Relaxed surfaces of Nb5In2 (I4/mmm)

Miller indices refer to the conventional cell with roughly a = 3.3 Å, c = 23.6 Å. A slab's termination, or an adsorbate's site, needn't be the most stable one. Unless it was free, the lattice is the bulk crystal's, which may come from another functional.

A (001) slab (2 In and 5 Nb atoms), relaxed in r2SCAN+rVV10 with the first 3 atoms held:
7
Lattice="3.4591 0 0 0 3.4591 0 0 0 24.1107" pbc="T T F"
Nb 0 0 10.3
In 1.73 1.73 12.002
Nb 0 0 13.691
Nb 0 0 7.47
Nb 1.73 1.73 8.822
Nb 1.73 1.73 15.039
In 0 0 16.707
